Relaxed surfaces of Y2FeSbO7 (Imma)

Miller indices refer to the conventional cell with roughly a = 7.3 Å, b = 7.4 Å, c = 10.3 Å. A slab's termination, or an adsorbate's site, needn't be the most stable one. Unless it was free, the lattice is the bulk crystal's, which may come from another functional.

A (301) slab (10 Fe, 70 O, 10 Sb and 20 Y atoms, net moment 4 μB), relaxed in r2SCAN+U with the first 44 atoms held:
110
Lattice="7.3102 0 0 -3.6551 15.7352 0 0 0 26.7887" pbc="T T F"
O 5.483 1.598 11.345
Sb 0 0.821 11.527
Sb 3.655 0.821 11.527
Fe -1.828 8.688 11.527
Y 1.828 8.688 11.527
O 1.828 0.044 11.709
O -0.259 7.528 12.141
O 3.914 7.528 12.141
O 1.828 13.198 12.315
O -1.828 12.845 12.398
O 0.259 2.404 12.66
O 3.396 2.404 12.66
Fe 1.828 3.717 12.693
Y 5.483 3.717 12.693
O 0.259 5.03 12.727
O 3.396 5.03 12.727
Y 0 11.584 12.693
Y 3.655 11.584 12.693
O 1.828 10.323 12.989
O -1.828 9.971 13.072
O 0.259 15.641 13.246
O 3.396 15.641 13.246
O 1.828 7.39 13.677
Sb 0 6.613 13.86
Sb 3.655 6.613 13.86
Y -1.828 14.481 13.86
Fe 1.828 14.481 13.86
O 5.483 5.836 14.042
O 0.259 13.32 14.474
O 3.396 13.32 14.474
O 1.828 3.255 14.647
O 5.483 2.902 14.73
Y 0 1.642 15.026
Y 3.655 1.642 15.026
O -0.259 8.196 14.992
O 3.914 8.196 14.992
Fe -1.828 9.509 15.026
Y 1.828 9.509 15.026
O -0.259 10.822 15.06
O 3.914 10.822 15.06
O 1.828 0.381 15.322
O 5.483 0.028 15.404
O 0.259 5.698 15.578
O 3.396 5.698 15.578
O 5.483 1.359 7.74
O 1.827 1.766 7.787
O -0.289 9.337 7.892
O 3.943 9.337 7.891
O -0.139 6.759 8.047
O 3.797 6.759 8.046
Y 1.829 7.838 8.007
Y 3.692 0.153 8.22
Y 7.272 0.15 8.22
Fe 5.485 7.698 8.174
O 1.827 14.422 8.348
O -1.828 14.681 8.32
O 0.289 4.017 8.642
O 3.37 4.021 8.642
O -1.828 11.521 9.002
Fe 1.827 2.994 9.104
Y 5.486 2.987 9.072
Sb -0.061 10.673 9.207
Sb 3.715 10.673 9.206
O 1.827 9.994 9.263
O 0.295 1.765 9.838
O 3.359 1.768 9.839
O 1.829 7.125 10.016
O 5.483 7.47 10.019
O 0.314 12.369 10.041
O 3.341 12.369 10.04
Y 0.03 5.743 10.175
Y 3.629 5.745 10.175
Y -1.828 13.666 10.176
Fe 1.827 13.733 10.156
O 0.246 14.97 10.4
O 3.409 14.969 10.401
O 5.484 4.582 10.635
O 1.829 4.172 10.653
O -0.239 9.877 10.937
O 3.893 9.876 10.936
O -1.843 13.211 16.019
Sb -0.037 12.406 16.219
Y 5.485 4.585 16.301
Fe 1.852 4.654 16.276
Sb 3.663 12.382 16.257
O 1.802 11.651 16.479
O 0.386 3.352 16.828
O 3.356 3.361 16.902
O -1.817 8.988 16.857
O 1.844 8.823 17.071
Fe 1.795 15.26 17.165
Y 3.682 7.426 17.335
O 0.254 14.027 17.289
O 3.354 14.019 17.305
O 6.966 0.81 17.391
Y 0.011 7.409 17.359
Y -1.838 15.247 17.363
O 3.956 0.817 17.563
O 5.491 6.252 17.6
O 1.843 6.074 17.693
O 4.023 11.345 17.896
O -0.42 11.375 17.863
O 5.544 3.171 18.246
Fe -1.846 10.046 18.36
Sb 0.036 2.387 18.453
Y 1.582 10.34 18.453
Sb 3.641 2.467 18.63
O 1.748 1.346 18.728
O -0.196 9.146 18.99
O 4.125 9.079 19.041

A (010) slab (4 Fe, 28 O, 4 Sb and 8 Y atoms), relaxed in r2SCAN+U with the first 12 atoms held:
44
Lattice="7.1874 0 0 0 10.2129 0 0 0 23.1283" pbc="T T F"
O 2.13 1.283 10.058
O 5.058 1.283 10.058
O 1.464 3.823 10.058
O 5.723 3.823 10.058
Y 0 0 10.317
Sb 3.594 0 10.317
Sb 0 5.106 10.317
Y 3.594 5.106 10.317
O 1.464 6.389 10.576
O 5.723 6.389 10.576
O 2.13 8.93 10.576
O 5.058 8.93 10.576
O 1.564 6.354 6.426
O 5.626 6.352 6.419
Sb 0.001 5.191 6.738
Y 3.594 4.883 6.837
O 1.43 3.818 6.957
O 5.757 3.818 6.96
O 3.593 3.232 8.336
O 7.185 5.91 8.53
O 3.595 6.258 8.455
Y 1.821 7.707 8.513
Y 5.367 7.708 8.514
O 3.594 9.235 8.499
O 0 1.768 8.595
Fe 1.692 2.611 8.57
Fe 5.495 2.612 8.568
O 0.001 8.809 8.628
O 3.594 3.702 12.005
O 3.593 6.874 12.039
O 3.593 0.803 12.104
Y 1.773 2.601 12.123
Y 5.414 2.601 12.118
O 0 4.129 12.135
Fe 1.901 7.718 12.066
Fe 5.285 7.718 12.065
O 0 1.152 12.179
O 0 8.34 12.297
O 2.164 8.925 13.677
O 5.023 8.924 13.675
Y 7.186 9.991 13.798
Sb 3.593 0.085 13.897
O 2.031 1.248 14.21
O 5.156 1.246 14.212

A (010) slab with H2O added as an adsorbate (4 Fe, 2 H, 29 O, 4 Sb and 8 Y atoms), relaxed in r2SCAN+U with the first 16 atoms held:
47
Lattice="7.1874 0 0 0 10.2129 0 0 0 23.1283" pbc="T T F"
O 1.564 6.354 6.424
O 5.626 6.352 6.417
Sb 0.001 5.191 6.736
Y 3.594 4.883 6.835
O 1.43 3.818 6.956
O 5.757 3.818 6.959
O 3.593 3.232 8.335
O 7.185 5.91 8.529
O 3.595 6.258 8.454
Y 1.821 7.707 8.512
Y 5.367 7.708 8.513
O 3.594 9.235 8.498
O 0 1.768 8.594
Fe 1.692 2.611 8.568
Fe 5.495 2.612 8.566
O 0.001 8.809 8.627
O 2.137 1.271 9.921
O 5.062 1.266 9.947
O 1.518 3.896 10.024
O 5.687 3.889 10.016
Y 0.01 0.142 10.084
Sb 3.593 10.189 10.189
Sb 7.185 5.112 10.446
Y 3.587 5.26 10.562
O 2.044 9.01 10.617
O 1.463 6.417 10.66
O 5.697 6.402 10.661
O 5.131 9.012 10.657
O 3.556 0.849 11.992
Y 1.794 2.589 12.012
O 3.619 3.713 12.043
O 0.057 1.118 12.106
Y 5.429 2.556 12.065
O 3.558 6.959 12.12
Fe 5.305 7.733 12.122
Fe 1.838 7.799 12.128
O 0.007 4.086 12.157
O 7.166 8.029 12.58
O 2.119 9.178 13.623
O 4.953 8.93 13.712
Sb 3.635 0.156 13.794
Y 7.019 9.953 13.843
O 5.193 1.289 14.048
O 2.363 1.639 14.226
H 1.689 1.328 14.952
O 0.635 0.551 15.687
H 0.194 1.055 16.37

A (010) slab with NH3 added as an adsorbate (4 Fe, 3 H, 1 N, 28 O, 4 Sb and 8 Y atoms), relaxed in r2SCAN+U with the first 16 atoms held:
48
Lattice="7.1874 0 0 0 10.2129 0 0 0 23.1283" pbc="T T F"
O 1.564 6.354 6.424
O 5.626 6.352 6.417
Sb 0.001 5.191 6.736
Y 3.594 4.883 6.835
O 1.43 3.818 6.956
O 5.757 3.818 6.959
O 3.593 3.232 8.335
O 7.185 5.91 8.529
O 3.595 6.258 8.454
Y 1.821 7.707 8.512
Y 5.367 7.708 8.513
O 3.594 9.235 8.498
O 0 1.768 8.594
Fe 1.692 2.611 8.568
Fe 5.495 2.612 8.566
O 0.001 8.809 8.627
O 2.134 1.267 9.924
O 5.061 1.265 9.93
O 1.515 3.895 10.026
O 5.678 3.891 10.023
Y 0.007 0.146 10.065
Sb 3.594 10.192 10.183
Sb 0 5.105 10.454
Y 3.586 5.256 10.566
O 2.052 9.01 10.631
O 5.132 9.007 10.636
O 1.466 6.413 10.679
O 5.708 6.404 10.68
O 3.591 0.843 11.982
O 0.015 1.118 12.074
Y 1.793 2.566 12.078
Y 5.41 2.561 12.057
O 3.604 3.719 12.062
O 3.577 6.958 12.132
Fe 1.858 7.792 12.133
Fe 5.303 7.768 12.124
O 0.003 4.079 12.171
O 7.173 8.09 12.576
O 4.987 9.017 13.69
O 2.15 9.08 13.683
Sb 3.596 0.202 13.809
Y 7.118 9.99 13.769
O 5.164 1.358 14.104
O 2.138 1.464 14.153
H 1.065 1.08 15.898
N 0.275 0.473 16.139
H 6.683 1.06 16.415
H 0.538 10.112 16.93

A (010) slab with NH3 added as an adsorbate (4 Fe, 3 H, 1 N, 28 O, 4 Sb and 8 Y atoms), relaxed in r2SCAN+U with the first 16 atoms held:
48
Lattice="7.1874 0 0 0 10.2129 0 0 0 23.1283" pbc="T T F"
O 1.564 6.354 6.424
O 5.626 6.352 6.417
Sb 0.001 5.191 6.736
Y 3.594 4.883 6.835
O 1.43 3.818 6.956
O 5.757 3.818 6.959
O 3.593 3.232 8.335
O 7.185 5.91 8.529
O 3.595 6.258 8.454
Y 1.821 7.707 8.512
Y 5.367 7.708 8.513
O 3.594 9.235 8.498
O 0 1.768 8.594
Fe 1.692 2.611 8.568
Fe 5.495 2.612 8.566
O 0.001 8.809 8.627
O 2.133 1.267 9.924
O 5.06 1.265 9.929
O 1.515 3.895 10.026
O 5.678 3.891 10.024
Y 0.005 0.146 10.064
Sb 3.594 10.192 10.183
Sb 0 5.106 10.454
Y 3.587 5.256 10.567
O 2.051 9.01 10.631
O 5.132 9.007 10.636
O 1.466 6.413 10.678
O 5.708 6.404 10.68
O 3.592 0.841 11.982
O 0.013 1.117 12.074
Y 1.793 2.565 12.075
Y 5.41 2.562 12.058
O 3.603 3.719 12.062
O 3.577 6.959 12.132
Fe 1.858 7.792 12.133
Fe 5.304 7.769 12.126
O 0.003 4.079 12.171
O 7.173 8.087 12.579
O 4.986 9.019 13.691
O 2.148 9.079 13.683
Sb 3.593 0.202 13.808
Y 7.122 9.991 13.77
O 5.16 1.363 14.105
O 2.135 1.463 14.147
H 1.012 1.158 15.885
N 0.207 0.569 16.119
H 6.597 1.175 16.284
H 0.412 0.063 16.971

A (010) slab with NH3 added as an adsorbate (4 Fe, 3 H, 1 N, 28 O, 4 Sb and 8 Y atoms), relaxed in r2SCAN+U with the first 16 atoms held:
48
Lattice="7.1874 0 0 0 10.2129 0 0 0 23.1283" pbc="T T F"
O 1.564 6.354 6.424
O 5.626 6.352 6.417
Sb 0.001 5.191 6.736
Y 3.594 4.883 6.835
O 1.43 3.818 6.956
O 5.757 3.818 6.959
O 3.593 3.232 8.335
O 7.185 5.91 8.529
O 3.595 6.258 8.454
Y 1.821 7.707 8.512
Y 5.367 7.708 8.513
O 3.594 9.235 8.498
O 0 1.768 8.594
Fe 1.692 2.611 8.568
Fe 5.495 2.612 8.566
O 0.001 8.809 8.627
O 2.134 1.271 9.933
O 5.053 1.271 9.934
Y 0.001 0.144 10.046
O 1.514 3.894 10.022
O 5.673 3.894 10.022
Sb 3.594 10.194 10.193
Sb 0 5.103 10.457
Y 3.593 5.256 10.569
O 2.054 9.009 10.626
O 5.134 9.008 10.625
O 1.471 6.407 10.686
O 5.716 6.407 10.688
O 3.593 0.818 12.009
O 0 1.121 12.032
Y 1.794 2.553 12.067
Y 5.393 2.552 12.065
O 3.594 3.719 12.074
O 3.593 6.959 12.133
Fe 1.878 7.794 12.127
Fe 5.31 7.794 12.128
O 0.001 4.071 12.172
O 0 8.152 12.531
O 2.16 9.025 13.711
O 5.026 9.025 13.71
Y 0 10.035 13.687
Sb 3.593 0.179 13.871
O 2.022 1.374 14.106
O 5.165 1.373 14.104
N 3.598 10.132 16.134
H 3.638 9.155 16.4
H 2.753 0.363 16.478
H 4.408 0.427 16.47

A (010) slab (4 Fe, 28 O, 4 Sb and 8 Y atoms), relaxed in r2SCAN+U with the first 16 atoms held:
44
Lattice="7.1874 0 0 0 10.2129 0 0 0 23.1283" pbc="T T F"
O 1.564 6.354 6.424
O 5.626 6.352 6.417
Sb 0.001 5.191 6.736
Y 3.594 4.883 6.835
O 1.43 3.818 6.956
O 5.757 3.818 6.959
O 3.593 3.232 8.335
O 7.185 5.91 8.529
O 3.595 6.258 8.454
Y 1.821 7.707 8.512
Y 5.367 7.708 8.513
O 3.594 9.235 8.498
O 0 1.768 8.594
Fe 1.692 2.611 8.568
Fe 5.495 2.612 8.566
O 0.001 8.809 8.627
O 2.131 1.27 9.931
O 5.058 1.27 9.932
O 1.515 3.896 10.023
O 5.672 3.895 10.024
Y 0.001 0.141 10.062
Sb 3.594 10.196 10.183
Sb 0 5.103 10.454
Y 3.593 5.259 10.569
O 2.055 9.011 10.625
O 5.132 9.01 10.625
O 1.467 6.409 10.688
O 5.719 6.408 10.69
O 3.593 0.832 11.989
O 0.001 1.117 12.065
Y 1.788 2.564 12.073
Y 5.399 2.563 12.07
O 3.594 3.718 12.068
O 3.593 6.969 12.118
Fe 1.872 7.794 12.125
Fe 5.314 7.793 12.125
O 0.001 4.071 12.168
O 7.187 8.177 12.537
O 2.17 9.03 13.693
O 5.018 9.028 13.696
Y -0.001 10.037 13.747
Sb 3.595 0.183 13.819
O 2.042 1.363 14.109
O 5.151 1.36 14.106
